Relaxed structures from a DFT study of N on O's site in amorphous In2O3

They can include metastable forms and reference structures, such as a clean host or a free molecule. Learned potentials proposed many of the starting structures, and made any amorphous part.

A periodic cell (In72NO107, charge +1), relaxed in r2SCAN:
180
Lattice="13.4645 0 0 0 13.4645 0 0 0 13.4645" pbc="T T T"
O 0.542 4.33 0.12
In 7.09 0.08 0.242
O 8.437 1.71 0.22
O 2.79 2.012 0.195
In 0.892 0.728 0.331
In 7.762 5.137 0.309
In 10.431 1.021 0.424
In 13.399 6.487 0.35
In 4.741 3.042 0.525
O 6.885 9.74 0.501
In 3.879 0.025 0.578
O 11.408 5.764 0.63
In 10.421 7.667 0.616
O 5.546 12.088 0.66
O 4.154 8 0.794
In 8.821 10.673 0.752
O 2.032 12.513 0.934
In 3.288 6.05 0.952
In 6.336 7.79 0.986
O 12.471 8.247 0.987
O 12.355 0.312 1.075
O 11.396 2.867 1.121
O 8.479 6.989 1.323
O 9.919 12.51 1.263
O 5.937 5.753 1.411
O 13.061 10.97 1.647
O 10.079 9.436 1.719
O 3.46 4.155 1.971
O 1.862 9.235 1.956
In 1.331 3.812 2.113
O 8.842 4.391 2.124
O 1.291 5.961 2.092
O 6.032 2.995 2.244
O 7.267 0.454 2.311
O 0.951 1.752 2.286
In 11.026 4.595 2.27
In 8.147 2.467 2.427
O 4.001 0.854 2.51
In 5.981 10.949 2.462
In 11.714 12.262 2.479
In 1.702 11.282 2.561
O 10.002 1.359 2.83
In 12.282 1.766 2.832
In 12.857 9.131 2.79
O 8.032 11.056 2.821
In 3.759 8.781 2.946
O 5.881 8.775 2.943
O 3.892 10.919 2.982
In 5.194 4.883 3.146
O 3.822 6.629 3.233
O 12.786 3.806 3.303
In 8.582 6.273 3.328
In 8.885 13.001 3.264
In 5.697 1.159 3.656
In 9.441 9.71 3.793
O 12.574 0.043 3.909
In 2.413 1.202 3.861
O 10.548 5.847 3.855
In 1.885 6.788 3.941
O 10.425 11.639 4.041
O 0.143 7.783 4.245
O 11.279 8.924 4.195
O 0.264 10.663 4.231
O 5.967 12.428 4.201
O 2.03 12.645 4.169
O 6.872 5.726 4.372
O 8.363 8.076 4.382
O 7.368 2.224 4.496
O 1.854 3.083 4.553
In 6.394 8.083 4.939
O 2.775 8.729 4.895
In 3.981 12.002 4.856
O 4.877 3.951 4.976
In 11.669 7.15 5.122
O 4.204 0.762 5.214
In 0.037 3.893 5.325
In 0.169 12.525 5.407
O 8.587 13.155 5.398
O 5.569 10.049 5.484
O 1.606 5.502 5.551
In 6.866 4.024 5.681
In 0.754 9.344 5.797
In 6.941 11.616 5.916
In 3.119 4.043 5.995
In 10.317 12.126 6.108
O 11.999 2.711 6.17
O 12.42 5.466 6.167
In 8.425 1.537 6.335
O 8.924 3.565 6.283
O 8.65 10.52 6.277
O 1.248 0.574 6.453
In 10.717 4.378 6.686
O 10.021 6.665 6.747
In 4.003 9.203 6.727
N 5.471 7.489 6.794
O 12.855 8.011 6.822
O 3.495 11.481 6.813
O 12.017 13.152 6.791
O 6.561 2.251 7.12
In 4.811 1.083 7.174
O 0.605 11.098 7.184
In 1.163 6.549 7.33
O 6.823 8.059 7.313
O 2.002 8.523 7.417
In 13.11 1.505 7.538
O 3.669 2.766 7.473
O 11.026 10.741 7.469
O 6.856 5.035 7.588
O 6.22 12.711 7.599
O 2.987 5.444 7.842
In 8.244 6.593 7.79
In 2.006 12.724 7.947
O 0.775 3.422 7.971
O 8.996 0.638 8.131
In 11.556 7.131 8.224
In 9.288 10.006 8.219
In 4.974 6.029 8.293
In 12.398 11.784 8.589
O 10.987 5.047 8.696
O 4.647 9.667 8.673
O 3.817 0.16 8.783
In 4.681 11.671 8.829
In 6.808 3.319 8.911
O 13.438 6.41 9.027
In 2.727 3.643 9.089
In 1.293 9.594 9.095
O 0.319 13.424 9.072
O 12.053 2.175 9.315
O 10.258 8.442 9.262
In 12.927 4.241 9.428
In 7.421 13.208 9.396
O 5.107 4.309 9.63
O 2.423 11.307 9.557
O 8.57 11.333 9.612
In 10.134 1.43 9.735
O 12.855 10.03 9.806
O 8.749 3.184 9.853
O 8.379 6.309 9.859
O 6.402 1.624 10.115
O 11.225 12.908 10.067
O 5.071 6.872 10.189
O 2.338 8.243 10.3
In 4.432 8.771 10.504
O 1.401 4.659 10.572
In 9.843 4.926 10.566
O 5.767 12.329 10.569
O 3.132 2.423 10.681
In 12.842 0.682 10.866
In 4.55 0.903 10.859
In 1.082 6.737 10.922
O 8.686 0.494 11.015
In 11.471 8.863 11.042
O 6.489 9.31 11.01
O 11.832 4.612 11.166
In 7.876 7.83 11.223
In 9.678 12.043 11.24
In 5.35 5.291 11.523
In 2.181 11.631 11.613
In 7.897 2.514 11.783
O 12.763 7.402 11.76
O 11.083 1.613 11.948
O 3.375 13.16 12.027
O 9.751 8.094 12.126
O 3.901 10.124 12.094
O 0.332 2.049 12.17
In 2.051 3.392 12.206
O 10.983 10.662 12.219
O 0.29 12.718 12.155
In 5.995 10.89 12.288
O 9.08 4.281 12.389
O 1.06 10.065 12.389
O 6.758 6.658 12.532
O 6.394 3.79 12.639
In 12.184 3.416 12.749
O 8.034 11.882 12.683
O 3.761 4.711 12.775
O 5.466 1.21 12.998
O 1.856 6.969 12.972
In 12.85 11.045 13.047
In 2.497 8.964 13.352

A periodic cell (In72NO107, charge +1), relaxed in HSE06:
180
Lattice="13.4645 0 0 0 13.4645 0 0 0 13.4645" pbc="T T T"
O 0.536 4.331 0.1
O 8.424 1.695 0.211
O 2.795 2.019 0.185
In 7.075 0.078 0.254
In 0.891 0.732 0.326
In 7.747 5.141 0.308
In 13.385 6.499 0.342
In 10.418 1.028 0.441
In 4.737 3.048 0.53
O 6.869 9.73 0.501
In 3.882 0.03 0.576
O 11.405 5.788 0.625
In 10.418 7.677 0.605
O 5.543 12.081 0.675
O 4.144 7.984 0.798
In 8.778 10.69 0.769
In 3.265 6.053 0.955
In 6.316 7.791 0.992
O 12.465 8.246 1.003
O 2.037 12.55 0.964
O 12.354 0.328 1.081
O 11.395 2.877 1.105
O 8.477 6.986 1.306
O 9.921 12.509 1.268
O 5.957 5.765 1.436
O 13.052 10.981 1.648
O 10.045 9.441 1.683
O 1.885 9.27 1.947
O 3.447 4.164 1.967
In 1.315 3.821 2.07
O 8.834 4.38 2.109
O 1.272 5.95 2.095
O 6.017 2.999 2.25
In 11.011 4.601 2.238
O 7.267 0.456 2.318
O 0.953 1.777 2.27
In 8.13 2.472 2.432
O 4.014 0.857 2.507
In 5.962 10.952 2.489
In 11.71 12.271 2.473
In 1.711 11.3 2.568
O 9.987 1.362 2.806
In 12.283 1.764 2.809
In 12.883 9.14 2.785
O 8.016 11.064 2.821
In 3.74 8.78 2.963
O 5.852 8.782 2.953
O 3.885 10.92 3.028
In 5.188 4.89 3.147
O 3.792 6.628 3.219
O 12.763 3.79 3.284
In 8.57 6.281 3.304
In 8.887 13.004 3.262
In 5.701 1.148 3.657
In 9.457 9.698 3.742
In 2.421 1.225 3.82
O 10.544 5.9 3.776
O 12.568 0.048 3.895
In 1.875 6.759 3.95
O 10.415 11.63 4.027
O 0.161 7.793 4.227
O 11.288 8.919 4.164
O 0.295 10.667 4.233
O 5.958 12.422 4.228
O 2.026 12.684 4.161
O 8.348 8.097 4.346
O 6.893 5.71 4.361
O 7.347 2.226 4.498
O 1.841 3.064 4.582
In 6.402 8.1 4.949
O 2.785 8.703 4.913
In 3.963 12.041 4.867
O 4.871 4.021 4.999
In 11.677 7.145 5.084
O 4.21 0.784 5.212
In 0.016 3.89 5.288
In 0.169 12.539 5.402
O 8.606 13.165 5.392
O 5.603 10.034 5.516
O 1.589 5.492 5.572
In 6.871 4.029 5.679
In 0.769 9.342 5.795
In 6.939 11.618 5.938
In 3.109 4.03 5.996
O 12.364 5.441 6.089
In 10.321 12.109 6.091
O 12.033 2.716 6.206
In 8.402 1.527 6.34
O 8.935 3.536 6.268
O 8.645 10.561 6.342
O 1.234 0.552 6.486
In 10.715 4.351 6.702
In 4.027 9.195 6.731
O 10.013 6.654 6.757
N 5.511 7.488 6.813
O 12.88 7.971 6.791
O 3.506 11.486 6.806
O 12.013 13.144 6.773
O 6.546 2.251 7.121
In 4.795 1.092 7.176
O 0.612 11.098 7.165
In 1.204 6.563 7.347
O 6.82 8.033 7.359
O 2.013 8.533 7.422
O 3.657 2.769 7.477
O 11.038 10.754 7.465
In 13.112 1.493 7.559
O 6.883 5.022 7.588
O 6.219 12.714 7.609
O 3.001 5.43 7.845
In 8.251 6.586 7.804
O 0.771 3.384 8.046
In 2.001 12.71 7.95
O 8.957 0.658 8.148
In 11.568 7.115 8.191
In 9.324 10.029 8.247
In 4.989 6.011 8.29
In 12.41 11.781 8.579
O 11 5.037 8.692
O 4.62 9.683 8.681
O 3.816 0.155 8.777
In 4.687 11.68 8.823
In 6.818 3.297 8.911
O 13.445 6.394 9.007
In 2.698 3.63 9.085
In 1.311 9.596 9.099
O 0.311 13.407 9.081
O 10.321 8.455 9.238
O 12.034 2.152 9.326
In 12.92 4.234 9.442
In 7.42 13.199 9.416
O 5.162 4.317 9.634
O 2.417 11.313 9.559
O 8.584 11.331 9.637
In 10.126 1.41 9.731
O 12.881 10.032 9.788
O 8.743 3.174 9.863
O 8.425 6.34 9.866
O 6.401 1.614 10.135
O 11.223 12.9 10.06
O 5.019 6.853 10.186
O 2.331 8.243 10.305
In 4.439 8.762 10.495
O 1.402 4.67 10.586
In 9.837 4.909 10.561
O 5.768 12.312 10.564
O 3.159 2.448 10.681
In 12.83 0.663 10.87
In 4.547 0.906 10.862
In 1.084 6.738 10.921
O 8.696 0.488 11.015
In 11.49 8.868 11.024
O 6.49 9.284 11.027
O 11.811 4.573 11.165
In 7.886 7.822 11.254
In 9.689 12.046 11.25
In 5.342 5.285 11.522
In 2.191 11.635 11.605
O 12.772 7.408 11.746
In 7.887 2.519 11.791
O 11.098 1.581 11.974
O 3.39 13.15 12.028
O 9.761 8.121 12.121
O 3.911 10.106 12.085
O 0.346 2.036 12.157
In 2.06 3.393 12.199
O 11.032 10.675 12.179
O 0.302 12.722 12.164
In 5.993 10.875 12.288
O 9.041 4.294 12.371
O 1.088 10.094 12.418
O 6.743 6.652 12.53
O 6.38 3.788 12.649
In 12.202 3.379 12.734
O 8.028 11.888 12.695
O 3.76 4.721 12.783
O 5.459 1.205 13.016
O 1.839 6.981 12.985
In 12.867 11.052 13.049
In 2.51 8.963 13.352

A periodic cell (In72NO107, net moment 1 μB), relaxed in r2SCAN:
180
Lattice="13.4645 0 0 0 13.4645 0 0 0 13.4645" pbc="T T T"
O 0.579 4.321 0.117
In 7.106 0.019 0.249
O 8.422 1.671 0.243
O 2.825 1.971 0.19
In 0.921 0.697 0.325
In 7.748 5.118 0.335
In 13.426 6.531 0.321
In 10.43 1.028 0.412
In 4.737 3.008 0.548
O 11.461 5.772 0.627
In 10.435 7.65 0.65
O 5.592 11.946 0.613
In 3.903 13.418 0.562
O 4.233 7.923 0.661
In 8.927 10.624 0.698
In 3.309 6.049 0.946
In 6.377 7.82 0.961
O 12.478 8.293 0.966
O 2.045 12.497 0.973
O 12.376 0.36 1.07
O 11.383 2.887 1.125
O 9.959 12.504 1.212
O 8.517 6.97 1.321
O 6.019 5.779 1.498
O 13.046 10.96 1.641
O 10.16 9.429 1.831
O 2.037 9.239 1.897
O 3.468 4.164 2.001
In 1.327 3.865 2.123
O 8.84 4.378 2.149
O 1.289 5.999 2.056
O 7.227 0.428 2.322
O 0.953 1.8 2.251
O 6.019 2.992 2.264
In 11 4.628 2.258
In 8.136 2.461 2.429
O 4.022 0.794 2.504
In 11.745 12.318 2.456
O 5.917 9.034 2.645
In 5.941 11.127 2.571
In 1.682 11.214 2.578
O 8.028 11.088 2.685
O 9.99 1.357 2.794
In 12.283 1.81 2.808
In 12.527 9.196 2.815
In 3.884 8.813 2.935
O 3.858 10.991 3.09
In 5.201 4.935 3.2
O 3.802 6.68 3.194
In 8.9 13.009 3.225
O 12.771 3.843 3.3
In 8.498 6.286 3.33
In 5.68 1.239 3.674
In 2.392 1.233 3.78
O 10.521 5.962 3.768
O 12.55 0.111 3.911
In 1.832 6.919 3.867
In 9.325 9.766 3.871
O 10.435 11.677 3.986
O 1.945 12.697 4.142
O 0.021 7.829 4.16
O 0.158 10.708 4.211
O 8.226 8.096 4.332
O 5.929 12.498 4.261
O 6.906 5.619 4.417
O 11.16 8.996 4.399
O 7.38 2.229 4.514
O 1.843 3.091 4.547
O 2.657 8.825 4.785
In 3.894 12.138 4.869
O 4.883 3.931 4.999
In 11.61 7.133 5.145
O 4.164 0.835 5.214
In 0.039 3.894 5.315
In 0.128 12.559 5.397
O 8.601 13.186 5.382
O 1.622 5.561 5.469
O 5.64 10.044 5.603
In 6.894 4.035 5.742
In 6.78 8.263 5.729
In 0.624 9.357 5.747
In 6.945 11.7 5.913
In 3.111 4.084 5.976
O 8.636 10.521 5.989
In 10.289 12.067 6.072
O 12.002 2.701 6.171
O 12.45 5.45 6.177
In 8.431 1.538 6.348
O 8.941 3.544 6.36
O 1.209 0.563 6.484
In 3.848 9.228 6.587
In 10.741 4.358 6.749
N 5.061 7.396 6.661
O 10.064 6.545 6.754
O 12.824 7.997 6.803
O 3.433 11.499 6.779
O 11.971 13.112 6.789
O 6.555 2.289 7.142
In 4.795 1.125 7.189
O 0.535 11.077 7.198
In 1.163 6.539 7.282
O 1.915 8.54 7.34
O 3.614 2.768 7.452
O 10.846 10.73 7.534
In 13.08 1.494 7.559
O 7.718 8.38 7.647
O 6.203 12.75 7.585
O 6.918 5.13 7.652
O 2.953 5.41 7.837
O 0.745 3.396 7.996
In 1.964 12.722 7.967
In 8.455 6.527 8.089
O 8.968 0.674 8.164
In 11.6 7.096 8.237
In 9.112 9.831 8.158
In 4.96 6.03 8.3
O 4.614 9.622 8.528
In 12.303 11.758 8.58
O 3.805 0.138 8.765
O 10.958 5.038 8.77
In 4.674 11.634 8.763
In 6.847 3.339 8.94
O 0.008 6.375 9.005
In 1.23 9.613 9.026
In 2.699 3.627 9.084
O 0.272 13.393 9.083
O 12.036 2.168 9.331
O 10.329 8.362 9.277
In 7.418 13.2 9.398
In 12.923 4.23 9.46
O 2.432 11.283 9.524
O 8.553 11.315 9.549
O 5.128 4.299 9.621
In 10.118 1.445 9.77
O 12.834 10.06 9.83
O 8.755 3.206 9.921
O 6.394 1.614 10.114
O 8.362 6.282 10.123
O 11.204 12.905 10.08
O 4.857 6.817 10.208
O 2.295 8.283 10.223
In 4.394 8.776 10.398
O 5.75 12.299 10.518
O 1.408 4.638 10.585
O 3.145 2.408 10.671
In 9.863 4.942 10.721
In 4.546 0.869 10.846
O 6.457 9.289 10.778
In 12.831 0.646 10.887
In 1.134 6.73 10.894
O 8.68 0.484 11.03
In 11.479 8.811 11.027
O 11.865 4.61 11.215
In 9.658 11.997 11.191
In 7.868 7.953 11.448
In 5.348 5.275 11.524
In 2.182 11.594 11.582
O 12.821 7.392 11.745
In 7.88 2.487 11.816
O 11.099 1.619 11.952
O 3.942 10.117 12.028
O 3.343 13.146 12.015
O 9.84 7.984 12.14
O 0.358 2.015 12.167
In 2.076 3.369 12.214
O 10.941 10.617 12.246
In 6.088 10.812 12.176
O 0.278 12.668 12.169
O 1.096 10.031 12.392
O 9.103 4.201 12.501
O 6.722 6.6 12.54
O 6.38 3.755 12.66
O 8.048 11.876 12.664
In 12.236 3.397 12.778
O 3.775 4.672 12.796
O 1.888 6.959 12.938
O 5.475 1.142 13.017
In 12.852 10.954 13.032
In 2.586 8.948 13.315
O 7.343 9.391 13.387

A periodic cell (In72NO107, net moment 1 μB), relaxed in HSE06:
180
Lattice="13.4645 0 0 0 13.4645 0 0 0 13.4645" pbc="T T T"
O 0.566 4.315 0.098
O 8.412 1.659 0.229
O 2.828 1.981 0.18
In 7.093 0.022 0.257
In 0.915 0.703 0.319
In 7.744 5.124 0.335
In 13.395 6.544 0.323
In 10.413 1.03 0.422
In 4.736 3.023 0.547
O 11.441 5.806 0.634
O 4.219 7.88 0.605
O 5.584 11.961 0.629
In 3.902 13.44 0.557
In 10.418 7.679 0.655
In 8.852 10.634 0.738
In 3.276 6.048 0.941
In 6.34 7.815 0.952
O 12.46 8.295 0.996
O 2.049 12.535 0.991
O 12.369 0.362 1.066
O 11.383 2.89 1.107
O 9.946 12.505 1.222
O 8.508 6.97 1.314
O 6.025 5.782 1.5
O 13.042 10.971 1.647
O 10.107 9.445 1.816
O 2.069 9.282 1.88
O 3.45 4.173 1.992
In 1.308 3.868 2.076
O 8.837 4.365 2.126
O 1.261 5.985 2.064
O 0.949 1.817 2.235
In 10.983 4.63 2.232
O 7.232 0.439 2.325
O 6.001 2.99 2.269
In 8.119 2.469 2.437
In 11.728 12.317 2.445
O 4.023 0.8 2.504
O 5.854 9.049 2.61
In 5.91 11.128 2.578
In 1.694 11.241 2.579
O 7.998 11.1 2.715
O 9.976 1.361 2.778
In 12.278 1.801 2.784
In 12.569 9.201 2.825
In 3.851 8.818 2.967
O 3.84 10.996 3.143
In 5.2 4.94 3.191
O 3.774 6.685 3.166
In 8.897 13.013 3.224
O 12.747 3.82 3.278
In 8.496 6.302 3.316
In 5.682 1.224 3.666
In 2.393 1.252 3.746
O 10.513 5.979 3.728
O 12.544 0.105 3.888
In 1.828 6.877 3.883
In 9.327 9.76 3.865
O 10.426 11.673 3.979
O 1.94 12.733 4.136
O 0.046 7.834 4.157
O 0.198 10.702 4.217
O 8.199 8.108 4.327
O 5.913 12.495 4.268
O 6.937 5.564 4.373
O 11.163 8.972 4.357
O 7.358 2.224 4.518
O 1.83 3.069 4.577
O 2.673 8.781 4.818
In 3.876 12.173 4.884
O 4.874 4.013 5.022
In 11.62 7.12 5.116
O 4.174 0.854 5.214
In 0.018 3.884 5.275
In 0.125 12.568 5.387
O 8.613 13.196 5.38
O 1.612 5.548 5.498
O 5.658 10.05 5.645
In 6.896 4.036 5.737
In 6.823 8.319 5.784
In 0.646 9.35 5.756
In 6.948 11.714 5.91
In 3.102 4.065 5.982
O 8.627 10.529 5.987
O 12.404 5.42 6.099
In 10.289 12.063 6.056
O 12.034 2.7 6.202
O 8.95 3.522 6.344
In 8.409 1.534 6.353
O 1.196 0.539 6.509
In 3.871 9.224 6.603
In 10.742 4.337 6.749
N 5.112 7.411 6.704
O 10.074 6.535 6.767
O 12.853 7.954 6.778
O 3.438 11.502 6.776
O 11.97 13.098 6.769
O 6.543 2.293 7.143
In 4.785 1.132 7.19
O 0.539 11.075 7.177
In 1.208 6.552 7.304
O 1.93 8.549 7.359
O 3.616 2.774 7.464
O 10.841 10.749 7.525
In 13.084 1.48 7.576
O 6.943 5.122 7.65
O 6.21 12.749 7.586
O 7.776 8.386 7.672
O 2.97 5.399 7.846
In 1.957 12.704 7.967
O 0.746 3.355 8.064
In 8.467 6.517 8.086
O 8.936 0.686 8.171
In 11.618 7.08 8.217
In 9.148 9.836 8.184
In 4.975 6.01 8.31
O 4.593 9.644 8.551
In 12.313 11.748 8.566
O 3.806 0.134 8.755
O 10.983 5.016 8.758
In 4.682 11.648 8.757
In 6.858 3.32 8.94
O 0.018 6.356 8.988
In 1.255 9.61 9.045
In 2.67 3.615 9.082
O 0.264 13.377 9.083
O 12.02 2.143 9.338
O 10.397 8.374 9.264
In 7.422 13.188 9.41
In 12.918 4.218 9.47
O 2.422 11.291 9.53
O 5.189 4.312 9.637
O 8.573 11.31 9.565
In 10.113 1.417 9.764
O 12.858 10.055 9.799
O 8.75 3.187 9.925
O 6.396 1.605 10.129
O 8.437 6.309 10.116
O 11.203 12.895 10.068
O 4.86 6.812 10.206
O 2.295 8.268 10.24
In 4.407 8.765 10.401
O 5.758 12.285 10.509
O 1.407 4.646 10.596
O 3.166 2.428 10.668
In 9.865 4.905 10.707
In 4.547 0.877 10.845
O 6.465 9.27 10.802
In 12.822 0.625 10.884
In 1.121 6.728 10.904
O 8.689 0.47 11.024
In 11.493 8.83 11.023
O 11.85 4.569 11.214
In 9.669 11.995 11.201
In 5.344 5.279 11.534
In 7.877 7.941 11.454
In 2.203 11.6 11.579
O 12.811 7.398 11.737
In 7.869 2.492 11.822
O 11.112 1.583 11.971
O 3.951 10.107 12.018
O 3.372 13.138 12.012
O 0.37 2.002 12.15
In 2.082 3.369 12.206
O 9.825 8.083 12.161
O 11.015 10.65 12.193
In 6.084 10.805 12.176
O 0.301 12.679 12.17
O 1.122 10.062 12.415
O 9.07 4.209 12.479
O 6.732 6.594 12.531
O 6.37 3.759 12.669
O 8.045 11.878 12.677
In 12.25 3.353 12.761
O 3.769 4.678 12.795
O 5.472 1.148 13.028
O 1.846 6.967 12.955
In 12.879 10.981 13.038
In 2.593 8.942 13.308
O 7.285 9.411 13.422

A periodic cell (In72NO107, charge -1), relaxed in r2SCAN:
180
Lattice="13.4645 0 0 0 13.4645 0 0 0 13.4645" pbc="T T T"
O 0.572 4.314 0.127
In 7.093 0.027 0.243
O 8.41 1.675 0.23
O 2.809 1.982 0.185
In 0.913 0.712 0.331
In 7.737 5.117 0.32
In 13.414 6.527 0.333
In 10.418 1.032 0.417
In 4.731 3.022 0.527
O 11.449 5.761 0.613
In 10.426 7.647 0.643
O 4.233 7.911 0.583
O 5.576 11.958 0.602
In 3.889 13.434 0.565
In 8.916 10.621 0.703
In 3.296 6.057 0.931
In 6.357 7.822 0.926
O 12.458 8.28 0.987
O 2.031 12.501 0.968
O 12.369 0.362 1.073
O 11.381 2.886 1.129
O 9.95 12.501 1.206
O 8.506 6.973 1.301
O 6.01 5.781 1.473
O 13.024 10.959 1.638
O 10.14 9.419 1.846
O 2.048 9.243 1.883
O 3.468 4.17 1.979
In 1.334 3.86 2.14
O 8.842 4.38 2.132
O 1.267 5.992 2.062
O 6.02 2.992 2.231
O 7.211 0.425 2.314
O 0.953 1.794 2.273
In 10.998 4.628 2.26
In 8.124 2.466 2.423
O 4.001 0.813 2.504
In 11.728 12.321 2.459
O 5.893 9.046 2.595
In 5.925 11.137 2.559
In 1.667 11.213 2.575
O 8.013 11.084 2.682
O 9.976 1.351 2.78
In 12.281 1.815 2.815
In 12.468 9.209 2.825
In 3.877 8.825 2.951
O 3.777 6.689 3.127
O 3.844 11 3.081
In 5.198 4.94 3.18
In 8.879 13.005 3.226
O 12.763 3.842 3.313
In 8.496 6.308 3.314
In 5.661 1.246 3.671
O 10.52 5.987 3.745
In 2.392 1.237 3.832
O 12.525 0.113 3.916
In 1.819 6.944 3.854
In 9.272 9.753 3.903
O 10.417 11.67 3.979
O 13.461 7.843 4.15
O 1.937 12.687 4.146
O 0.127 10.712 4.203
O 8.155 8.088 4.349
O 5.917 12.488 4.257
O 6.919 5.57 4.364
O 11.116 8.992 4.417
O 7.37 2.216 4.497
O 1.877 3.135 4.543
O 2.623 8.841 4.773
O 4.893 3.843 4.93
In 3.887 12.091 4.89
In 11.61 7.131 5.146
O 4.151 0.804 5.21
In 0.067 3.894 5.328
In 0.114 12.561 5.394
O 8.585 13.182 5.373
O 1.613 5.594 5.457
O 5.606 10.011 5.591
In 6.887 4.031 5.727
In 6.653 8.113 5.734
In 0.628 9.367 5.742
In 6.915 11.653 5.907
In 3.178 4.213 5.96
O 8.645 10.541 5.988
In 10.276 12.072 6.067
O 12.009 2.704 6.157
O 12.453 5.447 6.174
In 8.415 1.53 6.335
O 8.954 3.526 6.307
N 4.914 7.184 6.44
O 1.194 0.582 6.464
In 3.887 9.064 6.608
In 10.74 4.352 6.738
O 10.067 6.539 6.745
O 12.815 8.002 6.799
O 3.412 11.518 6.804
O 11.957 13.12 6.787
O 6.546 2.287 7.131
In 4.767 1.153 7.172
O 0.517 11.092 7.184
In 1.142 6.551 7.283
O 1.895 8.549 7.346
O 3.608 2.818 7.405
O 10.834 10.739 7.539
In 13.067 1.501 7.557
O 6.953 5.115 7.628
O 7.705 8.384 7.623
O 6.193 12.745 7.569
O 2.894 5.43 7.866
O 0.727 3.387 8.006
In 1.954 12.739 7.95
In 8.443 6.539 8.07
In 9.095 9.83 8.139
O 8.957 0.669 8.153
In 4.951 6.121 8.231
In 11.586 7.098 8.233
O 4.571 9.632 8.542
In 12.293 11.765 8.575
In 4.648 11.643 8.729
O 3.795 0.168 8.757
O 10.952 5.029 8.76
In 6.823 3.36 8.925
O 13.449 6.384 9.011
In 1.236 9.633 9.025
In 2.705 3.65 9.065
O 0.26 13.408 9.072
O 12.014 2.17 9.33
O 10.327 8.374 9.273
In 7.399 13.2 9.378
In 12.916 4.234 9.46
O 2.405 11.317 9.528
O 8.539 11.316 9.541
O 5.11 4.344 9.569
In 10.099 1.444 9.76
O 12.834 10.074 9.829
O 8.74 3.205 9.906
O 6.381 1.63 10.103
O 8.37 6.294 10.108
O 11.192 12.909 10.079
O 4.826 6.828 10.194
O 2.271 8.307 10.252
In 4.383 8.785 10.405
O 5.73 12.309 10.502
O 1.389 4.647 10.587
O 3.144 2.43 10.658
In 9.851 4.934 10.704
In 4.532 0.874 10.831
O 6.452 9.297 10.773
In 12.816 0.657 10.882
In 1.115 6.738 10.894
O 8.661 0.484 11.015
In 11.476 8.823 11.02
O 11.851 4.611 11.212
In 9.641 11.999 11.182
In 7.867 7.959 11.431
In 5.329 5.287 11.489
In 2.175 11.608 11.586
In 7.861 2.487 11.799
O 12.806 7.403 11.753
O 11.087 1.621 11.956
O 3.933 10.142 12.023
O 3.326 13.17 12.016
O 9.834 8.003 12.137
O 0.345 2.023 12.163
In 2.064 3.378 12.205
O 10.933 10.629 12.241
In 6.08 10.825 12.163
O 0.267 12.686 12.165
O 1.084 10.051 12.401
O 9.091 4.198 12.486
O 6.724 6.599 12.513
O 6.364 3.765 12.628
O 8.039 11.881 12.663
In 12.224 3.406 12.78
O 3.764 4.679 12.776
O 1.862 6.962 12.941
O 5.463 1.151 13.007
In 12.84 10.979 13.028
In 2.578 8.953 13.3
O 7.338 9.399 13.374
